Relaxed structures: Pm-3m CsPbBr3(110) on Pmc21 ScAlN2(110) [wurtzite (10-10)]

2 cells of CsPbBr3(110) on 3 of ScAlN2(110), with [1-10] along [1-11]; the film is strained by +2.8% and −0.1% in the plane and −0.8% along its normal. The learned potential PET-MAD placed the film on the substrate, for up to three pairs of terminations. DFT then relaxed up to 6 Å on each side of the interface, with the rest of the substrate held and the rest of the film rigid, and the same atoms of each slab alone.

The interface (42 Al, 30 Br, 10 Cs, 84 N, 10 Pb and 42 Sc atoms), relaxed in r2SCAN+rVV10:
218
Lattice="4.9339 6.7844 0 -9.8678 6.7844 0 0 0 53.76" pbc="T T F"
Sc -2.418 4.677 7.169
Sc 2.516 4.677 7.169
Sc -2.418 11.462 7.169
N -0.53 1.122 7.285
N -5.371 4.73 7.328
N -0.437 4.73 7.328
N -5.464 7.907 7.285
N -0.53 7.907 7.285
N -5.371 11.514 7.328
Al -7.2 8.007 7.65
Al -2.266 8.007 7.65
Al 2.668 8.007 7.65
N -7.933 6.409 8.101
Al -4.899 6.357 8.134
N -2.999 6.409 8.101
Al 0.035 6.357 8.134
N 1.935 6.409 8.101
Al -4.899 13.141 8.134
Sc -0.011 2.88 8.158
Sc -4.944 9.665 8.158
Sc -0.011 9.665 8.158
N -2.77 2.896 8.263
N -7.704 9.681 8.263
N -2.77 9.681 8.263
Sc -7.413 6.293 10.128
Sc -2.479 6.293 10.128
Sc 2.455 6.294 10.128
N -5.261 6.376 10.097
N -0.327 6.376 10.097
N 4.607 6.376 10.097
N -0.497 2.753 10.187
Al -2.368 2.873 10.181
N -5.431 9.538 10.187
N -0.497 9.538 10.187
Al -7.302 9.657 10.181
Al -2.368 9.657 10.181
N -7.898 8.082 10.991
N -2.964 8.082 10.991
N 1.97 8.082 10.991
Al 0.078 1.21 11.061
Sc -4.944 4.517 11.103
N -2.776 4.477 11.148
Sc -0.01 4.517 11.103
N 2.157 4.477 11.148
Al -4.856 7.995 11.061
Al 0.078 7.995 11.061
Sc -4.944 11.301 11.103
N -2.776 11.261 11.148
N -0.308 1.225 12.965
Al -2.375 4.495 13.034
Al 2.559 4.495 13.034
Sc -7.404 7.968 12.988
N -5.242 8.01 12.965
Sc -2.47 7.968 12.988
N -0.308 8.01 12.965
Sc 2.464 7.968 12.988
Al -2.375 11.279 13.034
N -5.431 4.391 13.092
N -0.497 4.391 13.092
N -5.431 11.176 13.092
N -2.964 2.951 13.901
N 1.97 2.951 13.901
N -2.964 9.735 13.901
Al 0.092 2.847 13.959
N -7.709 6.117 14.028
N -2.775 6.117 14.028
N 2.159 6.117 14.028
Sc -4.937 6.158 14.005
Sc -0.003 6.158 14.005
Al -4.842 9.631 13.959
Al 0.092 9.631 13.959
Sc -4.937 12.943 14.005
Sc -2.47 2.81 15.885
N -0.308 2.852 15.861
Al -7.309 6.121 15.93
Al -2.375 6.121 15.93
Al 2.559 6.121 15.93
Sc -7.404 9.594 15.885
N -5.242 9.636 15.861
Sc -2.47 9.594 15.885
N -0.308 9.636 15.861
N -5.431 6.018 15.988
N -0.497 6.018 15.988
N -5.431 12.802 15.988
N -2.964 4.577 16.797
N 1.97 4.577 16.797
N -2.964 11.361 16.797
Sc -0.003 1 16.901
Al -4.842 4.473 16.855
Al 0.092 4.473 16.855
N -7.709 7.743 16.924
N -2.775 7.743 16.924
N 2.159 7.743 16.924
Sc -4.937 7.785 16.901
Sc -0.003 7.785 16.901
Al -4.842 11.258 16.855
Sc -2.47 4.436 18.781
Sc 2.464 4.436 18.781
N -5.242 4.478 18.758
N -0.308 4.478 18.758
Al -7.309 7.748 18.826
Al -2.375 7.748 18.826
Al 2.559 7.748 18.826
Sc -2.47 11.221 18.781
N -5.242 11.262 18.758
N -0.497 0.86 18.885
N -5.431 7.644 18.885
N -0.497 7.644 18.885
N -7.898 6.203 19.694
N -2.964 6.203 19.694
N 1.97 6.203 19.694
N -2.775 2.585 19.821
Sc -0.003 2.627 19.797
Al -4.842 6.1 19.752
Al 0.092 6.1 19.752
N -7.709 9.37 19.821
Sc -4.937 9.411 19.797
N -2.775 9.37 19.821
Sc -0.003 9.411 19.797
Al -4.842 12.884 19.752
N -5.235 6.098 21.639
N -0.323 6.107 21.64
N -5.255 12.879 21.641
Al -2.373 2.602 21.715
Sc -7.408 6.067 21.681
Sc -2.489 6.07 21.697
Sc 2.449 6.067 21.689
Al -7.317 9.351 21.733
Al -2.382 9.385 21.714
N -0.481 2.515 21.791
N -5.424 9.281 21.788
N -0.497 9.326 21.78
Al 0.102 0.924 22.594
Al -4.828 7.712 22.621
Al 0.083 7.741 22.58
N -7.889 7.804 22.633
N -2.944 7.845 22.595
N 1.956 7.851 22.558
N -2.785 4.193 22.727
N 2.143 4.192 22.665
Sc -4.927 4.302 22.708
Sc -0.013 4.298 22.693
N -2.816 10.996 22.684
Sc -4.985 11.053 22.713
N -0.391 0.923 24.46
N -5.221 7.666 24.485
N -0.295 7.746 24.462
Al -2.434 11.034 24.548
Al 2.499 4.193 24.606
Sc -2.482 7.74 24.621
Sc 2.388 7.744 24.564
N -5.471 4.204 24.73
N -0.542 4.167 24.736
Al -2.417 4.257 24.667
Sc -7.398 7.647 24.689
N -5.482 10.917 24.746
Al 0.182 2.552 25.131
N 2.061 5.878 25.311
Al 0.104 9.367 25.291
N 1.918 2.649 25.43
N -2.851 5.899 25.413
Al -4.844 9.293 25.358
N -3.035 2.729 25.646
N -7.949 5.756 25.557
Sc 0.062 5.981 25.612
N -3 9.552 25.573
Sc -5.127 12.777 25.618
Sc -4.812 5.951 25.745
Pb -2.972 11.044 27.44
Br -5.556 8.399 27.529
Br -0.241 7.66 27.715
Pb -2.736 2.545 28.008
Br 4.397 7.075 28.038
Br -5.021 4.644 28.221
Cs 2.374 4.086 29.307
Cs -3.075 7.325 29.599
Br -1.147 4.316 30.158
Br -4.005 10.823 30.68
Br -6.461 7.319 31.011
Br 1.334 7.725 31.066
Cs -0.174 0.678 32.879
Cs -5.108 4.07 32.879
Br 2.293 4.07 32.879
Pb -0.174 5.766 32.879
Br -2.641 7.462 32.879
Pb -5.108 9.158 32.879
Br -1.408 4.07 34.942
Br -6.341 7.462 34.942
Br 1.059 7.462 34.942
Br -3.875 10.854 34.942
Br -0.174 0.678 37.005
Pb -2.641 2.374 37.005
Br -5.108 4.07 37.005
Cs 2.293 4.07 37.005
Pb -7.575 5.766 37.005
Cs -2.641 7.462 37.005
Br -1.408 4.07 39.068
Br -6.341 7.462 39.068
Br 1.059 7.462 39.068
Br -3.875 10.854 39.068
Cs -0.174 0.678 41.131
Cs -5.108 4.07 41.131
Br 2.293 4.07 41.131
Pb -0.174 5.766 41.131
Br -2.641 7.462 41.131
Pb -5.108 9.158 41.131
Br 1.381 7.847 42.797
Br -3.553 11.239 42.797
Br -1.235 4.241 43.428
Br -6.169 7.633 43.428
Cs 2.319 4.087 44.844
Cs -2.615 7.479 44.844
Br -0.298 0.503 44.993
Br -5.231 3.895 44.993
Pb -2.884 2.071 45.346
Pb -7.817 5.464 45.346
Br 0.592 6.811 46.547
Br -4.342 10.203 46.547

The strained slab of Pm-3m CsPbBr3(110) alone (30 Br, 10 Cs and 10 Pb atoms), relaxed in r2SCAN+rVV10:
50
Lattice="4.9339 6.7844 0 -9.8678 6.7844 0 0 0 33.6" pbc="T T F"
Br 0.606 6.854 7.265
Br -4.331 10.248 7.264
Pb -2.875 2.116 8.478
Pb -7.81 5.509 8.477
Br -0.297 0.536 8.833
Br -5.237 3.922 8.834
Cs 2.347 4.15 8.971
Cs -2.585 7.547 8.972
Br -1.229 4.29 10.353
Br -6.16 7.679 10.356
Br 1.39 7.878 11.018
Br -3.546 11.272 11.02
Cs -0.183 0.709 12.668
Cs -5.117 4.101 12.668
Br 2.284 4.101 12.668
Pb -0.183 5.798 12.668
Br -2.65 7.494 12.668
Pb -5.117 9.19 12.668
Br -1.416 4.101 14.731
Br -6.35 7.494 14.731
Br 1.051 7.494 14.731
Br -3.883 10.886 14.731
Br -0.183 0.709 16.794
Pb -2.65 2.405 16.794
Br -5.117 4.101 16.794
Cs 2.284 4.101 16.794
Pb -7.584 5.798 16.794
Cs -2.65 7.494 16.794
Br -1.416 4.101 18.857
Br -6.35 7.494 18.857
Br 1.051 7.494 18.857
Br -3.883 10.886 18.857
Cs -0.183 0.709 20.92
Cs -5.117 4.101 20.92
Br 2.284 4.101 20.92
Pb -0.183 5.798 20.92
Br -2.65 7.494 20.92
Pb -5.117 9.19 20.92
Br 1.373 7.879 22.586
Br -3.561 11.271 22.586
Br -1.243 4.272 23.217
Br -6.177 7.665 23.217
Cs 2.311 4.118 24.633
Cs -2.623 7.511 24.633
Br -0.306 0.534 24.782
Br -5.24 3.926 24.782
Pb -2.892 2.103 25.134
Pb -7.826 5.495 25.134
Br 0.583 6.842 26.336
Br -4.351 10.234 26.336
